Relaxed structures from a DFT study of interstitial P in B4C (Cm)

They can include metastable forms and reference structures, such as a clean host or a free molecule. Learned potentials proposed many of the starting structures, and made any amorphous part.

A periodic cell (B96C24P, charge -2, net moment 1 μB), relaxed in HSE06:
121
Lattice="-4.8622 0 8.8409 -8.7521 -5.594 -0.0004 8.7521 -5.594 0.0004" pbc="T T T"
B -4.335 -8.432 0.047
C -2.618 -8.402 0.017
B -0.019 -5.6 0.036
C 1.732 -5.603 0.022
B -4.313 -2.808 0.027
C -2.581 -2.802 0.018
B 0.954 -9.731 0.469
B -3.45 -4.264 0.527
B 0.926 -1.42 0.524
B -3.468 -6.977 0.553
B 0.884 -7.027 0.561
B 5.304 -6.97 0.566
B 5.293 -4.258 0.57
B 0.875 -4.164 0.573
B -6.317 -6.501 1.332
B -6.29 -4.685 1.281
B -0.483 -10.231 1.377
B -1.952 -9.287 1.376
B -4.908 -7.511 1.449
B -1.974 -7.499 1.379
B 2.383 -6.507 1.391
B 2.379 -4.703 1.391
B -4.884 -3.712 1.423
B -1.96 -3.719 1.377
B -1.938 -1.91 1.398
B -0.497 -0.88 1.419
B 3.84 -7.489 1.453
B -0.556 -6.51 1.471
B -0.553 -4.701 1.474
B 3.837 -3.738 1.476
B 1.1 -9.698 2.177
B -7.716 -7.01 2.241
B -3.417 -6.992 2.3
B 0.932 -7.044 2.337
B -3.404 -4.245 2.283
B 5.368 -4.244 2.316
B 0.927 -4.145 2.336
B -3.393 -1.401 2.311
B -6.852 -5.559 2.743
B -8.578 -5.477 2.747
B -2.531 -8.394 2.835
B 1.826 -5.596 2.824
B -2.529 -2.852 2.841
B -4.337 -8.412 2.929
B 0.033 -5.607 2.949
B -4.324 -2.811 2.912
C 1.035 -8.429 3.13
C -3.293 -5.617 3.13
C 5.517 -5.628 3.14
C 0.978 -2.753 3.116
B -4.632 -5.604 3.613
B 4.177 -5.605 3.644
B -0.318 -8.936 3.654
B -0.384 -2.326 3.697
C -1.625 -8.348 4.131
C -5.978 -5.573 4.111
C 2.811 -5.583 4.095
C -1.684 -2.98 4.168
C -9.443 -6.537 4.26
B -9.227 -4.99 4.258
C -5.092 -8.388 4.411
B 1.967 -8.37 4.417
C -0.689 -5.63 4.442
C -5.049 -2.792 4.408
B 1.897 -2.798 4.415
B -2.29 -0.101 4.423
B -2.434 -5.642 4.472
B -1.749 -9.679 4.969
B -5.959 -6.966 4.961
B -1.54 -7.042 4.96
B 2.854 -6.938 4.957
B -1.553 -4.261 4.975
B -5.868 -4.199 4.973
B 2.827 -4.224 4.953
B -1.848 -1.695 5.069
B -4.435 -9.285 5.794
B -4.442 -7.495 5.778
B -8.9 -6.796 5.759
B -0.041 -6.514 5.8
B -0.044 -4.733 5.804
B -4.363 -3.68 5.792
B -4.419 -1.88 5.788
B -3.023 -10.269 5.906
B -7.385 -7.56 5.915
B 1.427 -7.425 5.877
B -2.992 -6.534 5.895
B -2.975 -4.728 5.903
B 1.386 -3.743 5.875
B -3.057 -0.916 5.906
P -8.523 -4.761 5.956
B -7.182 -3.54 5.965
B -5.866 -6.954 6.715
B -1.471 -7.048 6.723
B 2.932 -6.941 6.717
B -5.741 -4.193 6.733
B -1.471 -4.224 6.738
B 2.902 -4.214 6.707
B -1.536 -9.78 6.777
B -1.549 -1.504 6.778
B -4.989 -8.376 7.228
B -4.915 -2.769 7.239
B -11.219 -5.613 7.347
B -0.598 -5.63 7.255
B -6.763 -8.41 7.362
B -9.511 -5.679 7.371
B -2.399 -5.63 7.374
B -6.678 -2.743 7.396
C -5.733 -5.568 7.543
C 3.059 -5.576 7.529
C -1.311 -8.406 7.573
C -1.339 -2.882 7.601
B -7.191 -5.566 7.685
B -2.673 -8.39 7.979
B 1.714 -5.594 8.009
B -2.671 -2.818 8.06
C -4.012 -8.355 8.484
C -8.42 -5.648 8.524
C 0.38 -5.615 8.533
C -4.013 -2.796 8.543
B -13.57 -5.578 8.835
C -11.855 -5.586 8.806

A periodic cell (B96C24P, charge -3), relaxed in HSE06:
121
Lattice="-4.8622 0 8.8409 -8.7521 -5.594 -0.0004 8.7521 -5.594 0.0004" pbc="T T T"
C -2.62 -8.406 0.017
B -8.71 -5.569 0.011
B -0.03 -5.599 0.031
C 1.729 -5.602 0.02
B -4.312 -2.815 0.011
C -2.576 -2.801 0.015
B 4.414 -2.84 0.048
B 0.95 -9.721 0.48
B -3.448 -4.282 0.509
B 0.92 -1.41 0.535
B -3.469 -6.976 0.55
B 0.887 -7.028 0.552
B 5.303 -6.975 0.56
B 5.289 -4.26 0.569
B 0.871 -4.161 0.572
B -6.32 -6.495 1.34
B -6.291 -4.679 1.282
B -0.485 -10.224 1.4
B -1.958 -9.287 1.381
B -4.912 -7.512 1.446
B -1.978 -7.504 1.378
B 3.838 -7.492 1.443
B 2.381 -6.507 1.388
B 2.375 -4.701 1.39
B -4.882 -3.712 1.411
B -1.962 -3.719 1.371
B -1.94 -1.908 1.4
B -0.498 -0.868 1.435
B -0.558 -6.513 1.466
B -0.556 -4.7 1.472
B 3.833 -3.739 1.475
B 1.102 -9.684 2.188
B -7.722 -6.997 2.254
B -3.421 -6.995 2.296
B 0.927 -7.044 2.338
B -3.408 -4.246 2.271
B 5.362 -4.247 2.316
B 0.919 -4.139 2.336
B -3.399 -1.401 2.305
B -6.845 -5.548 2.747
B -2.539 -8.396 2.834
B 1.825 -5.593 2.821
B -8.569 -5.452 2.782
B -2.536 -2.853 2.835
B -4.344 -8.413 2.925
B 0.032 -5.605 2.943
B -4.326 -2.808 2.904
C 1.032 -8.42 3.147
C -3.294 -5.617 3.124
C 5.51 -5.63 3.134
C 0.962 -2.744 3.125
B -4.629 -5.597 3.617
B -0.309 -8.963 3.71
B 4.185 -5.603 3.672
B -0.402 -2.305 3.713
C -1.632 -8.361 4.115
C -5.972 -5.562 4.118
C 2.808 -5.574 4.091
C -1.701 -2.977 4.166
C -9.489 -6.52 4.275
C -5.104 -8.385 4.406
B 1.97 -8.352 4.423
C -0.691 -5.629 4.436
B -9.104 -5.013 4.352
C -5.046 -2.779 4.407
B 1.885 -2.795 4.419
B -2.292 -0.101 4.424
B -2.433 -5.645 4.466
B -1.538 -7.054 4.946
B -1.678 -9.701 4.979
B -5.969 -6.961 4.964
B 2.852 -6.923 4.959
B -1.556 -4.26 4.97
B -5.867 -4.178 4.98
B 2.82 -4.22 4.952
B -1.871 -1.705 5.094
B -4.434 -9.289 5.776
B -4.448 -7.495 5.772
B -8.98 -6.857 5.785
B -0.045 -6.51 5.79
B -0.049 -4.732 5.799
B -4.359 -3.666 5.79
B -4.428 -1.866 5.785
B -3.018 -10.282 5.875
B -7.413 -7.57 5.917
B 1.431 -7.401 5.876
B -2.993 -6.539 5.887
B -2.977 -4.729 5.898
B 1.385 -3.747 5.877
B -3.088 -0.898 5.907
B -7.187 -3.49 5.96
P -8.297 -4.911 6.076
B -5.848 -9.804 6.705
B -1.509 -9.786 6.725
B -1.47 -7.054 6.713
B -5.861 -6.943 6.716
B 2.933 -6.928 6.723
B -5.726 -4.182 6.734
B -1.476 -4.231 6.734
B -1.601 -1.518 6.785
B -4.985 -8.375 7.223
B -0.602 -5.634 7.248
B -4.912 -2.756 7.239
B -6.764 -8.406 7.362
B -9.528 -5.688 7.364
B -11.215 -5.591 7.352
B -2.402 -5.636 7.369
B -6.67 -2.732 7.394
C -1.294 -8.414 7.547
C -5.722 -5.559 7.538
C 3.063 -5.565 7.539
B -7.218 -5.577 7.553
C -1.347 -2.903 7.608
B -2.663 -8.458 7.931
B 1.714 -5.593 8.007
B -2.677 -2.793 8.052
C -3.995 -8.358 8.474
C -8.412 -5.67 8.517
C 0.378 -5.616 8.527
C -4.016 -2.785 8.55
C -11.858 -5.574 8.814

A periodic cell (B96C24P, charge +3), relaxed in DD-RSH-CAM:
121
Lattice="-4.8622 0 8.8409 -8.7521 -5.594 -0.0004 8.7521 -5.594 0.0004" pbc="T T T"
B 0.693 -9.808 0.481
B -3.521 -6.97 0.498
B 0.733 -6.99 0.491
B 5.273 -6.942 0.508
B -3.473 -4.272 0.506
B 5.228 -4.239 0.497
B 0.852 -4.149 0.485
B 0.854 -1.455 0.483
B -2.03 -9.302 1.303
B -2.023 -7.506 1.3
B -6.381 -6.547 1.33
B 2.341 -6.428 1.299
B -6.442 -4.806 1.309
B 2.37 -4.669 1.308
B -1.987 -3.711 1.329
B -1.989 -1.915 1.324
B -0.657 -10.332 1.422
B -4.943 -7.498 1.415
B -0.646 -6.471 1.424
B -0.583 -4.677 1.41
B 3.803 -3.705 1.415
B -0.589 -0.943 1.417
B 3.872 -7.476 1.463
B -4.833 -3.723 1.483
B 2.402 -8.559 1.604
B 0.877 -6.939 2.224
B -7.888 -4.272 2.23
B 0.932 -4.164 2.24
B 0.923 -1.456 2.245
B -3.425 -6.983 2.254
B -3.383 -4.243 2.299
B 5.32 -4.225 2.252
B -3.395 -1.376 2.295
B -2.516 -8.402 2.761
B -6.956 -5.649 2.783
B 1.808 -5.571 2.773
B -2.487 -2.804 2.789
B -4.34 -8.401 2.899
C 1.326 -8.396 2.886
B -8.762 -5.645 2.917
B 0 -5.572 2.911
B -4.244 -2.802 2.984
C -3.287 -5.616 3.085
C 5.461 -5.594 3.082
C 1.076 -2.811 3.051
B -0.114 -8.404 3.288
B -4.63 -5.649 3.578
B 4.12 -5.562 3.573
B -0.244 -2.81 3.598
C -1.434 -8.4 3.979
C -5.99 -5.602 4.035
C 2.763 -5.601 4.037
C -1.586 -2.803 4.089
B -2.43 -11.181 4.403
C -5.091 -8.399 4.364
C -9.467 -5.609 4.391
B -2.42 -5.621 4.401
C -0.703 -5.596 4.388
B -6.764 -2.808 4.375
C -5.043 -2.809 4.394
B 1.935 -2.806 4.376
B -1.521 -9.739 4.892
B -1.515 -7.06 4.89
B -5.954 -6.965 4.903
B 2.823 -6.953 4.906
B -5.929 -4.254 4.909
B -1.565 -4.171 4.934
B 2.8 -4.24 4.902
B -1.573 -1.44 4.937
B -4.446 -9.297 5.727
B -4.444 -7.503 5.723
B -8.821 -6.502 5.747
B -0.047 -6.503 5.743
B -8.805 -4.702 5.744
B -0.061 -4.706 5.743
B -4.425 -3.719 5.742
B -4.424 -1.9 5.737
B -3.003 -10.251 5.811
B -7.408 -7.486 5.802
B 1.368 -7.489 5.791
B -2.998 -6.542 5.812
B -3.003 -4.707 5.822
B -7.386 -3.714 5.797
B 1.345 -3.711 5.805
B -3.011 -0.897 5.829
B -5.902 -6.967 6.639
B 2.88 -6.977 6.648
B -5.873 -4.228 6.65
B 2.851 -4.236 6.639
B -1.498 -9.762 6.668
B -1.49 -7.029 6.662
B -1.493 -4.18 6.673
B -1.501 -1.426 6.676
B -5.073 -8.395 7.13
B -9.377 -5.595 7.194
B -0.619 -5.606 7.191
B -4.993 -2.805 7.173
B -6.836 -8.398 7.267
B -11.176 -5.585 7.283
B -2.417 -5.61 7.279
B -6.779 -2.805 7.274
C -1.322 -8.39 7.526
C -5.76 -5.598 7.469
C 2.987 -5.608 7.465
C -1.368 -2.804 7.494
B -7.107 -5.622 7.937
B 1.64 -5.587 7.934
B -2.718 -2.806 7.944
C -4.311 -8.404 8.464
C -8.434 -5.606 8.488
C 0.318 -5.604 8.491
C -4.059 -2.801 8.469
P -2.667 -8.379 8.551
C -7.534 -8.401 8.772
C -11.93 -5.597 8.763
B -4.909 -5.571 8.784
C -3.163 -5.589 8.761
B 3.822 -5.643 8.791
B -9.116 -2.808 8.792
C -7.477 -2.807 8.788
B -0.503 -2.807 8.811

A periodic cell (B96C24P, charge +2, net moment 1 μB), relaxed in DD-RSH-CAM:
121
Lattice="-4.8622 0 8.8409 -8.7521 -5.594 -0.0004 8.7521 -5.594 0.0004" pbc="T T T"
B -4.343 -8.38 0.009
B 0.914 -1.437 0.445
B 0.869 -9.72 0.489
B -3.476 -6.954 0.527
B 0.872 -7.009 0.517
B 5.248 -6.944 0.512
B -3.513 -4.236 0.499
B 5.261 -4.234 0.51
B 0.882 -4.137 0.503
B -1.987 -9.284 1.33
B -1.979 -7.481 1.344
B -6.344 -6.48 1.286
B 2.378 -6.479 1.341
B -6.361 -4.671 1.294
B 2.378 -4.679 1.335
B -2.006 -3.703 1.324
B -1.996 -1.902 1.322
B -0.549 -0.931 1.338
B -0.564 -10.26 1.364
B -4.933 -7.472 1.402
B 3.801 -7.471 1.411
B -0.567 -6.482 1.424
B -0.57 -4.665 1.413
B -4.948 -3.694 1.401
B 3.807 -3.698 1.414
B 0.975 -9.733 2.215
B -3.445 -4.225 2.248
B 0.993 -1.437 2.181
B -3.423 -6.963 2.265
B 0.942 -7.002 2.263
B 5.316 -6.966 2.258
B 5.33 -4.217 2.26
B 0.935 -4.147 2.265
B -8.623 -5.604 2.668
B -6.881 -5.584 2.72
B -2.551 -8.388 2.786
B 1.813 -5.571 2.782
B -2.583 -2.808 2.764
B -4.346 -8.384 2.883
B 0.021 -5.58 2.895
B -4.377 -2.791 2.885
C 1.055 -8.39 3.076
C -3.294 -5.593 3.08
C 5.439 -5.597 3.086
C 1.041 -2.752 3.091
B -4.639 -5.552 3.548
B -0.287 -8.378 3.558
B 4.083 -5.595 3.554
B -0.321 -2.814 3.552
C -5.983 -5.558 4.049
C -1.619 -8.386 4.099
C 2.747 -5.563 4.077
C -1.678 -2.844 4.081
C -5.063 -8.362 4.365
B 1.913 -8.374 4.406
B -6.799 -8.34 4.392
P -9.329 -5.712 4.354
B -2.438 -5.604 4.401
C -0.703 -5.593 4.385
C -5.116 -2.778 4.373
B 6.221 -5.619 4.458
B -1.558 -7.018 4.941
B -5.842 -6.924 4.899
B 2.751 -6.926 4.926
B -5.95 -4.21 4.931
B -1.569 -4.201 4.918
B 2.809 -4.195 4.92
B -1.613 -9.715 4.98
B -1.859 -1.62 5.075
B -4.434 -9.248 5.737
B -4.382 -7.477 5.746
B -0.047 -4.682 5.746
B -4.447 -3.673 5.739
B -4.546 -1.875 5.728
B 1.351 -7.457 5.849
B -7.218 -7.383 5.838
B -2.987 -6.491 5.85
B -0.056 -6.476 5.76
C -8.373 -6.281 5.801
B -3.021 -4.675 5.839
B 1.376 -3.648 5.836
B -3.243 -0.845 5.844
B -3.055 -10.246 5.866
B -8.705 -4.626 5.914
B -7.356 -3.635 5.887
B -9.358 -7.351 6.297
B -5.859 -9.775 6.667
B -1.484 -9.773 6.71
B -1.478 -7.009 6.686
B -5.776 -6.925 6.684
B 2.85 -6.94 6.685
B -5.852 -4.192 6.689
B -1.511 -4.195 6.67
B -1.995 -1.417 6.867
B -4.958 -8.362 7.195
B -9.418 -5.691 7.237
B -0.609 -5.582 7.212
B -4.976 -2.772 7.198
B -6.741 -8.356 7.325
B -2.416 -5.59 7.336
B -11.292 -5.499 7.348
B -6.771 -2.765 7.34
C -1.17 -2.77 7.42
C -1.344 -8.388 7.504
C -5.724 -5.563 7.512
C 3.016 -5.555 7.477
B -2.624 -2.772 7.806
B -2.681 -8.346 8.008
B -7.076 -5.584 7.984
B 1.677 -5.581 7.97
C -3.943 -2.81 8.441
C -4.028 -8.36 8.485
C -8.435 -5.619 8.482
C 0.341 -5.585 8.491
C -7.477 -8.373 8.812
B -0.475 -8.383 8.821
B -4.858 -5.572 8.833
C -3.134 -5.577 8.818
B 3.884 -5.577 8.789
C -11.915 -5.539 8.803
C -7.508 -2.788 8.807

A periodic cell (B96C24P, charge +1), relaxed in DD-RSH-CAM:
121
Lattice="-4.8622 0 8.8409 -8.7521 -5.594 -0.0004 8.7521 -5.594 0.0004" pbc="T T T"
B 0.85 -9.717 0.5
B -3.47 -6.952 0.524
B 0.87 -7.006 0.512
B 5.243 -6.945 0.514
B -3.51 -4.239 0.497
B 5.262 -4.23 0.504
B 0.883 -4.134 0.498
B 0.902 -1.431 0.452
B -1.991 -9.281 1.331
B -1.978 -7.481 1.343
B -6.356 -6.475 1.292
B 2.376 -6.479 1.336
B -6.376 -4.672 1.3
B 2.378 -4.679 1.331
B -2.009 -3.702 1.326
B -2.005 -1.903 1.327
B -0.561 -0.93 1.347
B -0.577 -10.259 1.374
B -4.934 -7.47 1.395
B 3.797 -7.474 1.409
B -0.567 -6.481 1.422
B -0.572 -4.663 1.412
B -4.953 -3.697 1.397
B 3.808 -3.695 1.404
B 0.961 -9.734 2.225
B -3.449 -4.227 2.245
B 0.983 -1.433 2.188
B -3.422 -6.965 2.263
B 0.942 -7.003 2.262
B 5.309 -6.967 2.261
B 5.327 -4.217 2.251
B 0.936 -4.147 2.262
B -8.645 -5.601 2.679
B -6.894 -5.586 2.726
B -2.55 -8.391 2.785
B 1.818 -5.573 2.78
B -2.589 -2.812 2.767
B -4.342 -8.389 2.874
B 0.024 -5.581 2.891
B -4.382 -2.794 2.884
C 1.046 -8.386 3.085
C -3.293 -5.595 3.079
C 5.436 -5.591 3.075
C 1.04 -2.756 3.093
B -4.638 -5.551 3.546
B -0.294 -8.406 3.578
B 4.098 -5.604 3.587
B -0.321 -2.811 3.569
C -5.981 -5.562 4.047
C -1.626 -8.402 4.103
C 2.749 -5.573 4.079
C -1.685 -2.849 4.076
B -6.78 -8.351 4.382
C -5.048 -8.376 4.357
B 1.902 -8.38 4.418
P -9.296 -5.777 4.378
B -2.431 -5.606 4.4
C -0.7 -5.595 4.382
C -5.123 -2.785 4.376
B 6.207 -5.602 4.463
B -1.553 -7.027 4.938
B -5.817 -6.94 4.887
B 2.748 -6.933 4.932
B -5.955 -4.215 4.938
B -1.569 -4.197 4.915
B 2.817 -4.203 4.919
B -1.604 -9.765 4.967
B -1.823 -1.6 5.072
B -4.424 -9.257 5.736
B -4.367 -7.485 5.743
C -8.267 -6.262 5.71
B -0.045 -4.675 5.743
B -4.445 -3.678 5.737
B -4.537 -1.88 5.724
B -7.196 -7.392 5.812
B -2.978 -6.494 5.846
B -0.053 -6.473 5.758
B -3.016 -4.677 5.836
B 1.386 -3.647 5.83
B -3.234 -0.852 5.815
B -3.063 -10.263 5.87
B 1.354 -7.456 5.86
B -7.365 -3.632 5.914
B -8.668 -4.682 5.988
B -9.349 -7.224 6.293
B -5.853 -9.776 6.665
B -1.475 -7.005 6.683
B -5.763 -6.934 6.673
B 2.86 -6.942 6.686
B -10.217 -4.188 6.708
B -5.846 -4.193 6.691
B -1.508 -4.176 6.665
B -1.965 -1.361 6.897
B -4.948 -8.366 7.191
B -0.61 -5.575 7.208
B -4.965 -2.773 7.197
B -6.732 -8.356 7.314
B -9.547 -5.673 7.337
B -2.414 -5.584 7.33
B -6.762 -2.762 7.348
B -11.332 -5.474 7.374
C -1.166 -2.748 7.407
C -1.341 -8.386 7.496
C -5.738 -5.572 7.507
C 3.013 -5.554 7.478
B -2.603 -2.725 7.823
B -7.129 -5.598 7.875
B -2.678 -8.362 7.997
B 1.672 -5.582 7.964
C -3.934 -2.801 8.441
C -4.023 -8.363 8.487
C -8.453 -5.62 8.486
C 0.339 -5.586 8.489
B -9.201 -8.376 8.836
C -7.472 -8.369 8.807
B -0.479 -8.384 8.819
B -4.874 -5.57 8.83
C -3.14 -5.574 8.811
B 3.863 -5.572 8.803
C -11.955 -5.526 8.814
C -7.509 -2.789 8.81

A periodic cell (B96C24P, net moment 1 μB), relaxed in DD-RSH-CAM:
121
Lattice="-4.8622 0 8.8409 -8.7521 -5.594 -0.0004 8.7521 -5.594 0.0004" pbc="T T T"
C -2.619 -8.406 0.008
B 0.03 -5.601 0.046
C 1.749 -5.602 0.026
B -4.316 -2.801 0.034
C -2.591 -2.796 0.019
B 4.414 -2.836 0.039
B 0.966 -9.735 0.45
B -3.454 -4.242 0.545
B 0.926 -1.431 0.514
B -3.475 -6.985 0.556
B 0.888 -7.036 0.57
B 5.298 -6.96 0.568
B 5.29 -4.26 0.563
B 0.882 -4.159 0.581
B -0.481 -10.225 1.337
B -6.317 -6.506 1.326
B -6.284 -4.69 1.279
B -1.95 -9.285 1.361
B -4.913 -7.507 1.448
B -1.971 -7.495 1.377
B 2.387 -6.509 1.393
B 2.384 -4.7 1.394
B -4.887 -3.712 1.435
B -1.955 -3.715 1.381
B -1.941 -1.905 1.391
B -0.501 -0.883 1.4
B 3.838 -7.488 1.462
B -0.55 -6.509 1.474
B -0.547 -4.698 1.477
B 3.836 -3.735 1.472
B 1.103 -9.699 2.158
B -7.72 -7.017 2.233
B -3.383 -9.835 2.309
B -3.416 -6.985 2.302
B 0.936 -7.044 2.338
B -3.401 -4.243 2.294
B 0.929 -4.144 2.343
B -3.393 -1.399 2.313
B -6.856 -5.565 2.738
B -8.58 -5.473 2.69
B -2.531 -8.392 2.827
B 1.824 -5.598 2.828
B -2.525 -2.843 2.843
B -4.335 -8.408 2.93
B -4.323 -2.816 2.922
B 0.032 -5.606 2.954
C 1.042 -8.433 3.112
C -3.29 -5.615 3.129
C 5.502 -5.623 3.143
C 0.988 -2.753 3.117
B -0.316 -8.918 3.584
B -4.633 -5.609 3.607
B 4.146 -5.6 3.599
B -0.365 -2.319 3.69
C -1.62 -8.349 4.128
C -5.983 -5.586 4.101
C 2.8 -5.594 4.1
B -9.36 -4.994 4.138
C -1.674 -2.965 4.17
C -9.394 -6.521 4.287
C -5.087 -8.393 4.409
C -0.688 -5.627 4.439
B -6.793 -2.795 4.409
C -5.053 -2.807 4.412
B 1.904 -2.795 4.415
B -2.328 -0.075 4.427
B -2.434 -5.641 4.467
B -1.802 -9.632 4.987
B -5.95 -6.965 4.961
B -1.53 -7.035 4.958
B 2.845 -6.955 4.954
B -1.552 -4.257 4.972
B -5.882 -4.227 4.965
B 2.818 -4.229 4.95
B -1.805 -1.697 5.064
B -4.447 -9.293 5.788
B -4.43 -7.502 5.778
B -8.838 -6.712 5.822
B -0.037 -6.512 5.799
B -0.042 -4.728 5.801
P -8.71 -4.619 5.834
B -4.383 -3.712 5.795
B -4.421 -1.912 5.789
B -3.043 -10.296 5.933
B -7.359 -7.542 5.919
B 1.414 -7.445 5.877
B -2.987 -6.539 5.891
B -2.98 -4.732 5.899
B 1.378 -3.733 5.873
B -7.204 -3.582 5.949
B -3.034 -0.931 5.935
B -5.855 -6.974 6.72
B -1.465 -7.039 6.722
B -5.789 -4.221 6.742
B -1.471 -4.219 6.732
B 2.896 -4.225 6.704
B -5.825 -1.365 6.712
B -1.578 -9.75 6.801
B -1.545 -1.496 6.794
B -4.981 -8.391 7.227
B -4.938 -2.792 7.244
B -9.405 -5.678 7.296
B -0.592 -5.623 7.255
B -6.76 -8.417 7.363
B -11.183 -5.629 7.364
B -2.394 -5.625 7.376
B -6.706 -2.761 7.396
C 3.058 -5.592 7.513
C -1.32 -8.391 7.585
C -5.707 -5.597 7.557
C -1.343 -2.87 7.592
B -2.671 -8.319 8.026
B 1.716 -5.596 8.009
B -7.036 -5.641 8.07
B -2.676 -2.856 8.076
C -4.017 -8.355 8.484
C -8.4 -5.62 8.523
C 0.38 -5.612 8.532
C -4.024 -2.806 8.535
B -13.563 -5.584 8.809
C -11.841 -5.595 8.804

A periodic cell (B96C24P, charge -1), relaxed in DD-RSH-CAM:
121
Lattice="-4.8622 0 8.8409 -8.7521 -5.594 -0.0004 8.7521 -5.594 0.0004" pbc="T T T"
C -2.619 -8.405 0.011
B 0.027 -5.603 0.048
C 1.749 -5.605 0.028
B -4.318 -2.801 0.035
C -2.591 -2.797 0.02
B 4.415 -2.835 0.04
B 0.966 -9.742 0.456
B -3.454 -4.244 0.544
B 0.934 -1.433 0.51
B -3.475 -6.983 0.554
B 0.891 -7.039 0.571
B 5.3 -6.963 0.57
B 5.293 -4.258 0.566
B 0.886 -4.161 0.579
B -0.476 -10.239 1.346
B -6.313 -6.508 1.321
B -6.287 -4.691 1.282
B -1.944 -9.288 1.367
B -4.91 -7.508 1.447
B -1.97 -7.496 1.375
B 2.389 -6.512 1.396
B 2.386 -4.703 1.394
B -4.887 -3.713 1.435
B -1.956 -3.717 1.381
B -1.937 -1.909 1.392
B -0.494 -0.891 1.398
B 3.84 -7.49 1.463
B -0.547 -6.51 1.475
B -0.544 -4.7 1.477
B 3.838 -3.734 1.473
B 1.098 -9.713 2.168
B -7.71 -7.025 2.229
B -3.381 -9.833 2.311
B 0.937 -7.05 2.341
B -3.415 -6.984 2.301
B -3.4 -4.243 2.294
B 0.934 -4.147 2.341
B -3.39 -1.4 2.314
B -6.857 -5.574 2.739
B -8.587 -5.502 2.711
B -2.528 -8.386 2.831
B 1.827 -5.601 2.83
B -2.52 -2.847 2.846
B -4.333 -8.408 2.932
B -4.322 -2.815 2.924
B 0.033 -5.607 2.956
C 1.028 -8.44 3.114
C -3.293 -5.615 3.132
C 5.502 -5.623 3.136
C 0.993 -2.759 3.111
B -0.339 -8.918 3.609
B -4.636 -5.609 3.611
B 4.155 -5.599 3.613
B -0.361 -2.327 3.692
C -1.631 -8.327 4.134
C -5.985 -5.587 4.106
C 2.805 -5.594 4.104
B -9.36 -4.96 4.143
C -1.666 -2.967 4.166
C -9.371 -6.528 4.268
C -5.086 -8.392 4.415
C -0.692 -5.624 4.444
B -6.8 -2.795 4.41
C -5.056 -2.807 4.414
B 1.905 -2.798 4.414
B -2.326 -0.071 4.424
B -2.438 -5.634 4.475
B -1.834 -9.646 4.955
B -5.953 -6.969 4.964
B -1.543 -7.028 4.966
B 2.846 -6.957 4.957
B -5.887 -4.221 4.968
B -1.557 -4.25 4.976
B 2.823 -4.228 4.956
B -1.819 -1.667 5.034
B -4.445 -9.288 5.808
B -4.435 -7.499 5.786
B -8.832 -6.732 5.763
B -0.042 -6.511 5.802
B -0.045 -4.727 5.803
P -8.695 -4.623 5.806
B -4.386 -3.706 5.797
B -4.417 -1.906 5.796
B -3.044 -10.264 5.931
B -7.364 -7.55 5.922
B 1.414 -7.442 5.881
B -2.993 -6.531 5.902
B -2.982 -4.726 5.907
B 1.38 -3.737 5.875
B -3.029 -0.934 5.911
B -7.209 -3.576 5.961
B -5.862 -6.975 6.724
B -1.469 -7.04 6.729
B -5.791 -4.216 6.745
B -1.471 -4.213 6.738
B 2.895 -4.223 6.71
B -5.824 -1.363 6.715
B -1.568 -9.759 6.797
B -1.517 -1.488 6.77
B -4.988 -8.388 7.235
B -4.937 -2.789 7.246
B -9.421 -5.661 7.288
B -11.186 -5.624 7.345
B -0.594 -5.622 7.258
B -6.763 -8.417 7.365
B -2.394 -5.623 7.38
B -6.704 -2.757 7.398
C 3.06 -5.592 7.518
C -1.317 -8.394 7.587
C -5.713 -5.594 7.561
C -1.334 -2.86 7.591
B -2.676 -8.357 8.001
B 1.718 -5.596 8.012
B -7.052 -5.637 8.052
B -2.67 -2.832 8.057
C -4.017 -8.359 8.488
C -8.409 -5.619 8.518
C 0.381 -5.612 8.534
C -4.015 -2.81 8.532
B -13.557 -5.588 8.812
C -11.834 -5.598 8.797
